Relaxed point defects in Rh5Si3 (Pbam)

Each is one defect in a periodic cell, named by the atoms that it adds and removes. Nearby atoms may have rearranged, and its site needn't be the most stable one. Unless it was free, the lattice is the bulk crystal's, which may come from another functional.

One interstitial H atom (HRh40Si24), relaxed in r2SCAN with the lattice free:
65
Lattice="-5.4084 0.0007 -7.6945 5.4084 -0.0007 -7.6945 -5.4071 -10.2293 0" pbc="T T T"
Rh -3.621 -9.13 -13.537
Si -3.247 -6.723 -13.508
Si -2.259 -3.506 -13.49
Si 0.468 -1.627 -13.474
Rh -1.809 -1.104 -13.433
Rh -1.826 -8.175 -11.559
Rh -4.532 -7.343 -11.559
H -1.442 -6.175 -11.559
Si -5.353 -5.128 -11.559
Rh -2.853 -5.096 -11.559
Rh -0.88 -3.047 -11.559
Rh -3.581 -2.233 -11.559
Rh 0.046 -0.018 -11.559
Si 2.536 -0.027 -11.559
Rh -6.29 -6.246 -9.666
Rh -0.933 -6.21 -9.732
Rh -1.809 -1.104 -9.686
Rh -3.621 -9.13 -9.582
Si -5.91 -8.656 -9.618
Si -3.247 -6.723 -9.611
Rh -4.55 -4.02 -9.579
Rh 0.913 -4.029 -9.567
Si -2.259 -3.506 -9.629
Si 0.468 -1.627 -9.645
Rh 0.847 -7.236 -7.759
Si -8.003 -10.227 -7.714
Rh -5.473 -10.217 -7.703
Si -2.595 -10.228 -7.711
Rh -0.065 -10.218 -7.722
Rh -7.25 -8.01 -7.696
Rh -1.842 -8.011 -7.728
Rh -4.562 -7.235 -7.665
Rh -8.065 -5.115 -7.698
Si -5.555 -5.119 -7.698
Rh -2.656 -5.116 -7.726
Si -0.147 -5.12 -7.727
Rh -6.295 -2.898 -7.701
Rh -0.887 -2.898 -7.724
Rh -3.588 -2.112 -7.722
Rh 1.821 -2.113 -7.702
Rh -4.495 -4.028 -5.857
Rh -3.598 -9.143 -5.834
Si -0.502 -8.656 -5.806
Si -5.887 -8.634 -5.796
Si -3.159 -6.746 -5.78
Rh -0.882 -6.246 -5.758
Rh 0.859 -4.021 -5.845
Si -2.219 -3.491 -5.807
Si 0.459 -1.616 -5.778
Rh -6.341 -6.21 -5.693
Rh -1.829 -1.095 -5.739
Rh -1.829 -8.131 -3.865
Rh -4.513 -7.328 -3.865
Si -5.109 -5.077 -3.865
Rh -2.685 -5.134 -3.865
Rh -0.875 -2.982 -3.865
Rh -3.596 -2.239 -3.865
Rh 0.066 -0.045 -3.865
Si 2.582 -0.019 -3.865
Si 0.459 -1.616 -1.952
Rh -1.829 -1.095 -1.991
Rh -3.598 -9.143 -1.896
Si -5.887 -8.634 -1.934
Si -3.159 -6.746 -1.95
Si -2.219 -3.491 -1.923
